Relaxed crystal structures

Hg2BeTe3 (Cmc21), relaxed in HSE06:
{"group": "Cmc2_1", "cell": {"a": 13.168, "b": 7.621, "c": 7.212}, "sites": [["Hg", "8b", 0.1592, 0.1703, 0], ["Be", "4a", 0, 0.3459, 0.4936], ["Te", "4a", 0, 0.3681, 0.8384], ["Te", "8b", 0.1503, 0.1864, 0.391]]}

Hg2BeTe3 (Cc), relaxed in HSE06:
{"group": "Cc", "cell": {"a": 7.596, "b": 13.304, "c": 7.57, "beta": 108.66}, "sites": [["Be", "4a", 0, 0.0764, 0], ["Hg", "4a", -0.002, 0.4139, 1.0024], ["Hg", "4a", 1.0063, 0.2415, 0.5041], ["Te", "4a", 0.1608, 0.4152, 0.3951], ["Te", "4a", 0.117, 0.2289, 0.8956], ["Te", "4a", 0.1063, 0.0655, 0.3488]]}

Be4Te3Se (P-4m2), relaxed in HSE06:
{"group": "P-4m2", "cell": {"a": 3.904, "c": 10.993}, "sites": [["Be", "2g", 0, 0.5, 0.1298], ["Be", "2g", 0, 0.5, 0.6104], ["Te", "1a", 0, 0, 0], ["Te", "2f", 0.5, 0.5, 0.2593], ["Se", "1d", 0, 0, 0.5]]}

Be4Te3Se (I-42m), relaxed in HSE06:
{"group": "I-42m", "cell": {"a": 5.513, "c": 11.009}, "sites": [["Se", "2a", 0, 0, 0], ["Te", "2b", 0, 0, 0.5], ["Te", "4d", 0, 0.5, 0.25], ["Be", "8i", 0.2357, 0.2357, 0.1198]]}

HgBeTe2 (I-42d), relaxed in HSE06:
{"group": "I-42d", "cell": {"a": 6.14, "c": 11.85}, "sites": [["Hg", "4a", 0, 0, 0], ["Be", "4b", 0, 0, 0.5], ["Te", "8d", 0.3019, 0.25, 0.125]]}

MgBe2Te3 (Cc), relaxed in HSE06:
{"group": "Cc", "cell": {"a": 7.218, "b": 12.611, "c": 7.15, "beta": 108.52}, "sites": [["Mg", "4a", 0, 0.0864, 0], ["Be", "4a", 0.0008, 0.4165, 0.9939], ["Be", "4a", 0.4966, 0.2427, 0.9929], ["Te", "4a", 0.3545, 0.3983, 0.0971], ["Te", "4a", 0.3596, 0.2325, 0.6266], ["Te", "4a", 0.4042, 0.0801, 0.13]]}

MgBe2Te3 (Cmc21), relaxed in HSE06:
{"group": "Cmc2_1", "cell": {"a": 12.53, "b": 7.235, "c": 6.79}, "sites": [["Be", "8b", 0.1716, 0.1598, 0], ["Mg", "4a", 0, 0.3274, 0.4949], ["Te", "4a", 0, 0.2965, 0.9036], ["Te", "8b", 0.1845, 0.1516, 0.362]]}
